Relaxed structures from a DFT study of an O vacancy near the interface of amorphous HfO2 on amorphous InGaZn4O7

They can include metastable forms and reference structures, such as a clean host or a free molecule. Learned potentials proposed many of the starting structures, and made any amorphous part.

A periodic cell (Ga22Hf80In22O313Zn88, charge +1, net moment 1 μB), relaxed in HSE06:
525
Lattice="11 11 0 -11 11 0 0 0 26.5684" pbc="T T T"
O -6.621 8.615 0.112
O 4.395 8.628 0.09
O -0.051 7.11 0.546
O -0.056 18.108 0.53
O 2.957 6.482 0.633
O 2.944 17.463 0.62
In 1.473 2.528 0.839
O 6.786 8.972 0.848
In 1.425 13.513 0.835
O -1.283 20.491 0.849
O -4.246 8.943 0.921
O -1.304 9.481 0.88
Zn 0.131 10.785 1.03
Zn 0.149 21.79 1.04
Zn -3.674 7.081 1.1
Zn -3.662 18.107 1.088
O -4.842 5.517 1.309
Zn 2.847 8.383 1.349
O -4.836 16.557 1.297
Zn -8.156 8.362 1.414
O -9.129 9.979 1.409
O 1.851 9.972 1.44
O 5.174 10.99 1.44
Zn -5.11 12.797 1.42
Zn 5.93 12.79 1.379
O 1.269 15.471 1.439
O 1.322 4.489 1.465
In 7.997 10.503 1.537
O -5.83 10.976 1.504
In -3.04 10.487 1.575
Zn 4.409 6.01 1.937
Zn 4.408 17.017 1.944
O -0.123 1.582 2.003
O -0.165 12.568 2.007
Zn -7.682 11.07 2.127
Zn 3.327 11.089 2.057
Zn -0.834 7.908 2.176
Zn -0.843 18.901 2.159
O -3.219 12.407 2.311
O 7.835 12.427 2.265
Zn 5.545 9.194 2.429
O 2.595 12.857 2.442
Zn -5.5 9.137 2.502
O -8.368 12.873 2.455
O -5.637 14.279 2.525
O 5.425 14.154 2.628
O -2.087 4.112 2.657
Zn -4.08 4.328 2.667
O -2.123 15.096 2.683
Zn -4.095 15.383 2.691
Ga -1.683 2.351 2.752
O -2.567 7.216 2.781
O -6.81 7.791 2.838
O 4.252 7.84 2.793
Ga -1.724 13.337 2.76
O -2.577 18.224 2.758
Zn 1.493 5.208 3.207
Zn 1.451 16.147 3.187
O 7.078 9.949 3.504
O 3.462 5.487 3.647
O -3.965 9.924 3.573
O 3.443 16.386 3.566
O 0.099 17.478 3.638
Zn 1.001 1.848 3.697
O 0.133 6.532 3.653
Zn 0.963 12.818 3.714
In -7.265 14.238 3.708
In 3.707 14.185 3.703
O -0.738 9.181 3.928
O 4.037 10.539 3.867
O -0.728 20.158 3.859
O -7.012 10.563 3.976
In -1.956 5.664 4.109
In -1.969 16.694 4.112
Zn 5.814 11.247 4.316
O 1.734 3.545 4.404
Zn -2.826 8.598 4.383
Zn 8.231 8.682 4.41
Zn -5.217 11.242 4.362
O 1.695 14.514 4.405
O -1.012 1.876 4.485
Ga 3.764 7.167 4.488
O -1.057 12.835 4.491
O 2.159 19.354 4.537
O -3.914 4.807 4.586
O -3.92 15.875 4.613
Ga 3.551 18.019 4.565
O 2.25 8.343 4.735
Zn -0.956 10.923 4.749
Zn 10.181 10.924 4.693
Ga 0.382 18.933 4.735
Ga 0.431 7.978 4.756
O -5.983 13.087 4.97
Ga -8.274 10.024 5.129
Ga 2.809 10.086 5.088
O -9.729 11.304 5.07
O 1.343 11.323 5.106
O 4.911 13.039 5.062
Zn 6.292 14.311 5.439
Zn -4.616 14.346 5.478
O -2.812 7.124 5.642
O -5.995 7.405 5.611
O -2.71 18.189 5.641
O 5.086 7.402 5.714
O -0.971 15.931 5.84
Zn 1.043 4.612 5.919
O -0.972 4.951 5.856
Zn -4.57 6.139 5.92
Zn 1.023 15.666 5.879
Zn -1.407 3.045 6.087
O 8.977 10.355 6.077
Zn -1.447 14.037 6.079
Zn -4.454 17.114 6.128
O -2.151 10.396 6.176
O 6.172 10.859 6.246
O 2.397 17.06 6.188
O -5.02 10.904 6.362
O -0.045 7.903 6.517
O 0.086 18.892 6.536
Ga 1.162 1.349 6.633
O 2.29 5.917 6.558
Zn -5.658 9.02 6.633
Zn 5.547 9.015 6.714
O 3.651 9.984 6.743
Zn 4.594 12.058 6.717
Ga 1.184 12.304 6.683
Zn -6.37 12.374 6.711
O -3.223 13.355 6.715
O 7.807 13.399 6.667
O -7.706 9.494 6.829
Ga 7.79 11.479 6.904
O 0.423 13.936 6.905
O -5.59 15.431 6.896
O 5.45 15.576 6.89
O 0.479 3.006 6.965
Ga -3.366 11.478 7.005
In -1.639 6.516 7.304
O -8.169 12.113 7.345
In -1.55 17.571 7.311
Zn -0.906 9.496 7.39
Zn 3.747 16.331 7.443
Zn -0.722 20.556 7.371
Zn 1.95 18.628 7.509
Zn 3.816 5.293 7.556
O 2.774 12.255 7.609
O 0.025 0.374 7.686
Zn 1.451 7.215 7.674
O 0.118 11.173 7.701
O -3.387 16.561 7.955
O -3.198 5.38 8.203
O -4.648 8.43 8.187
O 5.272 12.949 8.35
In 6.703 14.521 8.287
O 6.45 8.476 8.352
Ga -8.327 10.437 8.418
Ga 2.817 10.407 8.396
In -4.367 14.577 8.416
O -5.842 13.02 8.471
O -0.256 16.555 8.647
O -0.016 5.834 8.667
O -1.607 8.239 8.712
O 1.911 8.769 8.695
O 7.779 11.27 8.719
Zn 0.668 14.859 8.66
O 1.4 20.124 8.726
Zn 0.769 4.01 8.754
O 2.612 15.194 8.846
O 3.439 17.892 8.767
O -1.528 19.393 8.754
O -3.374 11.186 8.871
O 2.727 4.184 9.04
O 4.467 6.503 9.057
Zn 3.495 13.495 9.074
Zn -7.721 13.315 9.219
Zn -6.293 8.268 9.253
Ga 0.249 1.003 9.412
Ga 0.175 11.869 9.406
Zn 4.793 8.364 9.478
Zn -5.325 11.457 9.483
Zn 5.869 11.518 9.492
In -3.246 9.129 9.616
O -6.812 10.178 9.561
O 4.298 10.238 9.601
In -4.292 17.352 9.652
O -0.195 2.707 9.802
In 7.806 9.338 9.798
O -8.963 11.714 9.75
O -0.217 13.551 9.82
In -4.145 6.115 9.862
O 1.863 11.231 9.874
O 5.233 15.863 10.106
O 7.229 14.046 10.249
In 0.752 9.292 10.336
O -0.816 10.628 10.342
In -0.022 19.998 10.279
Ga -0.592 6.255 10.365
O 10.165 10.949 10.39
Zn -2.92 12.595 10.359
O -5.231 15.451 10.357
In 3.245 16.559 10.411
Ga -0.646 16.968 10.362
Zn 8.229 12.424 10.47
In 3.728 5.264 10.615
O -4.973 7.811 10.678
O -2.457 17.169 10.753
O -2.377 6.505 10.919
O 6.297 8.004 10.899
O 3.958 13.051 10.934
O 0.639 18.158 10.944
O 0.54 7.446 11.138
O 6.931 10.998 11.069
O -7.234 13.096 11.131
O -4.625 12.13 11.18
Zn 5.587 14.294 11.301
In -7.646 10.98 11.504
In 3.515 10.982 11.516
O -1.955 19.955 11.518
O -0.362 4.835 11.646
Zn -5.465 13.854 11.605
Zn -0.362 2.835 11.716
O -3.07 9.578 11.656
O -0.435 15.673 11.726
O 3.839 7.037 11.822
Zn -0.296 13.729 11.77
O -9.395 9.865 11.971
O 3.658 17.922 12.042
O 1.855 9.798 12.123
Zn -1.552 10.723 12.124
O 2.37 15.569 12.076
O 2.503 4.66 12.234
Zn 2.209 7.878 12.247
O -1.988 12.688 12.151
Zn 2.04 19.003 12.161
Zn 9.558 10.729 12.254
O 9.093 12.673 12.299
Zn -2.053 5.377 12.446
Ga -5.833 7.912 12.36
O -6.184 9.705 12.444
Zn 2.726 13.623 12.389
Zn -2.201 16.246 12.381
Zn 2.556 2.653 12.497
Ga 5.264 7.962 12.493
O 4.832 9.739 12.67
Zn -4.548 10.785 12.723
Zn -2.95 8.094 12.932
Zn 6.483 10.835 12.937
Zn -2.846 18.951 12.869
O 0.816 1.952 13.013
O 0.965 12.87 12.973
Zn 0.847 5.407 13.091
O 5.19 14.929 13.144
Zn 0.776 16.402 13.074
O -5.868 14.831 13.311
O -4.599 7.021 13.411
O 3.816 11.97 13.411
O 6.465 6.966 13.493
O -7.304 11.806 13.521
Zn 3.571 16.071 13.579
O -2.805 4.213 13.705
O -0.835 9.938 13.743
Zn -9.923 10.856 13.747
Zn 1.046 10.884 13.746
O -2.838 15.089 13.697
O 1.376 18.135 13.748
O 1.44 7.134 13.809
Ga -2.785 13.245 13.803
Zn 3.519 4.841 13.927
O -1.67 6.829 13.856
O -4.473 12.519 13.914
O 6.674 12.619 13.863
Ga 8.37 13.368 13.869
O -1.625 17.648 13.868
O -0.803 20.952 13.921
Zn -4.573 5.09 14.026
Zn -4.576 16.014 14.025
O 7.333 9.451 14.105
Zn -0.215 8.109 14.277
O -3.819 9.502 14.261
Zn -0.264 19.05 14.329
O 2.968 14.171 14.416
O 2.805 3.041 14.501
O -0.096 4.494 14.626
Zn -6.947 10.197 14.625
Zn 4.072 10.251 14.607
Hf 4.869 13.243 14.654
O -0.08 15.335 14.655
O 4.475 8.205 14.839
Hf -6.276 13.12 14.755
O -6.536 8.274 14.854
Hf 0.849 2.674 15.031
O -8.88 9.653 14.952
O 2.178 9.742 14.979
Hf 1.134 13.734 14.984
O -1.75 12.491 15.13
O -1.428 1.934 15.228
Hf -2.271 10.326 15.349
Hf -1.761 5.372 15.449
Hf 8.763 10.133 15.44
O 3.134 16.745 15.355
O 3.053 5.734 15.55
Hf 2.553 7.703 15.511
Hf -1.748 16.254 15.459
Hf 2.527 18.684 15.473
O -3.798 5.951 15.65
Hf 6.414 7.739 15.605
Hf -4.602 7.858 15.591
O -9.991 11.816 15.591
O 0.968 11.9 15.591
O -3.792 16.818 15.669
O 4.828 11.688 15.988
O 5.141 14.796 15.997
O 0.588 7.856 16.131
O -2.558 8.362 16.144
O -6.266 11.623 16.117
O -6.019 14.715 16.096
O 0.583 18.683 16.143
O -2.546 19.26 16.134
O -2.794 14.744 16.296
O -2.788 3.895 16.35
O 7.653 11.486 16.433
O -0.708 9.994 16.508
O -3.463 11.383 16.58
O -0.668 20.873 16.604
O 1.645 3.338 16.823
O 1.805 14.359 16.813
Hf -9.65 10.321 16.932
Hf 1.31 10.325 16.898
O 5.365 6.596 17.049
O 5.92 9.127 17.003
O -5.715 6.548 17.053
O -5.138 9.056 17.117
Hf 3.392 15.639 17.054
Hf 3.281 4.553 17.206
O -1.212 6.068 17.246
Hf -2.292 13.016 17.223
Hf 8.765 13.121 17.225
O -8.183 8.761 17.255
O 2.834 8.764 17.277
O -1.248 16.986 17.257
Hf -4.436 4.743 17.416
Hf -4.463 15.637 17.413
Hf -0.939 8.092 17.45
Hf 5.898 11.081 17.64
Hf -0.803 18.972 17.572
Hf -5.163 11.03 17.733
O -0.806 3.503 18.14
O -9.025 11.759 18.106
O 1.95 11.751 18.076
O -0.793 14.462 18.069
O -0.823 1.004 18.235
Hf 4.449 7.938 18.228
O 2.908 17.194 18.249
O 2.975 6.212 18.349
Hf -6.611 7.906 18.262
O -0.866 11.989 18.281
O -3.789 13.795 18.331
O 7.22 13.851 18.315
Hf 0.884 13.332 18.53
O -6.161 15.233 18.535
O 4.835 15.23 18.47
Hf 0.874 2.318 18.551
O 0.277 9.432 18.634
O 0.332 20.451 18.687
O -3.38 5.829 18.797
O -3.423 16.724 18.771
O -2.266 8.67 18.93
O 4.739 9.911 18.918
O 7.521 11.293 18.939
O -2.25 19.666 18.904
O -6.333 9.872 19.006
O -3.521 11.254 19.05
O 2.31 3.797 19.2
Hf -1.505 5.103 19.241
O 5.095 12.486 19.198
Hf -1.559 16.02 19.213
O -5.913 12.463 19.264
O 2.274 14.782 19.252
O 0.343 17.962 19.321
O 0.361 6.915 19.41
Hf -1.644 10.591 19.596
Hf 9.378 10.601 19.559
O -5.377 7.421 19.845
O 5.632 7.46 19.839
Hf 1.85 5.682 20.111
Hf -6.83 14.207 20.135
Hf 4.153 14.216 20.08
Hf 1.831 16.676 20.054
Hf -3.358 7.686 20.299
Hf 7.655 7.718 20.301
Hf -3.826 12.939 20.349
Hf 7.176 12.98 20.285
O -2.409 3.652 20.409
Hf 1.054 8.741 20.357
O -2.392 14.579 20.394
Hf 1.08 19.771 20.4
O 0.597 2.005 20.545
O 2.391 10.292 20.541
Hf 4.345 10.966 20.529
O 0.601 12.977 20.522
O 2.812 18.583 20.515
O 2.777 7.567 20.625
O -8.621 10.324 20.596
Hf -6.668 10.96 20.602
O -0.084 4.678 20.741
O -0.086 15.694 20.688
O 8.969 12.137 20.791
O -2.014 6.419 20.933
O -2.035 12.092 20.872
O -2.028 17.4 20.887
O -0.124 10.317 21.063
O -5.112 14.399 21.119
O 5.869 14.397 21.095
O -0.136 21.345 21.067
O 3.548 4.957 21.212
O 3.314 12.645 21.166
O -7.689 12.66 21.217
O 3.561 16.01 21.151
O -2.654 9.496 21.305
O 8.346 9.522 21.264
O 6.159 11.504 21.392
O -4.857 11.498 21.469
Hf -1.035 2.737 21.591
Hf -1.007 13.697 21.588
Hf -6.316 7.38 21.675
Hf 4.688 7.395 21.683
Hf 1.572 11.679 21.831
O -6.299 9.431 21.924
O 4.709 9.452 21.876
Hf -9.449 11.721 21.861
O -0.045 7.985 22.082
O -0.064 18.985 22.064
O -4.302 7.966 22.166
O 6.711 7.992 22.153
O 1.402 5.939 22.319
O 1.399 16.968 22.261
Hf -0.787 16.888 22.43
Hf -0.782 5.896 22.471
O -5.287 5.869 22.65
O 5.739 5.887 22.633
Hf -4.412 10.018 22.745
Hf 6.584 10.047 22.706
O -3.167 13.517 22.674
O 7.854 13.521 22.655
Hf -1.132 9.845 22.853
O -0.163 12.154 22.934
Hf 6.537 15.061 22.944
Hf -1.119 20.86 22.857
O -0.192 1.155 22.954
O 1.713 3.238 22.967
O -9.39 9.711 23.015
O 1.648 9.726 23.013
O 1.746 14.296 22.972
Hf -4.464 15.069 22.971
Hf 2.972 15.714 23.114
O -0.713 3.947 23.208
Hf 2.933 4.657 23.155
O -0.702 14.944 23.171
O 3.532 18.268 23.341
O -2.74 5.487 23.411
O 3.56 7.3 23.361
O -2.729 16.49 23.395
Hf 1.529 7.712 23.473
O 8.276 10.886 23.542
Hf 1.503 18.701 23.479
O -2.723 10.875 23.57
O -6.386 14.48 23.628
O 4.614 14.487 23.613
O -2.18 8.26 23.795
O -8.66 11.982 23.795
O 2.33 12.009 23.775
O -2.178 19.277 23.783
Hf -3.901 7.059 24.102
Hf -3.89 18.073 24.084
O -5.275 11.574 24.241
O 5.727 11.589 24.205
Hf 0.525 2.46 24.5
O -0.051 6.711 24.48
O -4.951 8.873 24.507
O 6.045 8.881 24.471
Hf 0.552 13.472 24.471
O -0.065 17.706 24.461
Hf 7.751 12.51 24.633
O -0.22 9.648 24.733
Hf -3.248 12.502 24.656
O -0.223 20.658 24.739
O 2.451 5.69 24.849
Hf -6.943 12.875 24.848
Hf 4.038 12.899 24.839
O 2.434 16.686 24.83
Zn -1.868 4.14 24.897
O 7.172 14.579 24.938
Zn -1.859 15.136 24.874
Hf -9.166 10.426 25.02
Hf 1.835 10.434 25
O -3.813 14.584 24.957
O -1.472 2.108 25.11
O -1.46 13.099 25.078
O 5.594 6.111 25.235
O -5.418 6.119 25.253
O 2.137 8.41 25.288
O 2.135 19.403 25.282
Hf 3.917 7.164 25.447
Hf -7.107 7.164 25.457
O 2.401 2.91 25.585
Hf -1.16 8.086 25.646
O 2.391 13.899 25.601
Hf -1.165 19.09 25.64
O -0.011 4.1 25.748
O 3.661 11.032 25.724
O -0.016 15.097 25.715
O -7.338 11.025 25.754
O -2.811 6.97 25.908
O -2.812 17.972 25.888
O 0.807 0.891 26.039
Hf 5.567 10.191 26.019
O 0.8 11.881 26.034
Hf -5.445 10.177 26.064
Zn 5.895 15.401 26.234
O -3.707 11.364 26.31
O 7.289 11.395 26.287
O -5.873 13.589 26.349
Zn -5.088 15.399 26.255
Hf 1.091 5.643 26.394
O 5.107 13.606 26.351
Hf 1.081 16.636 26.38
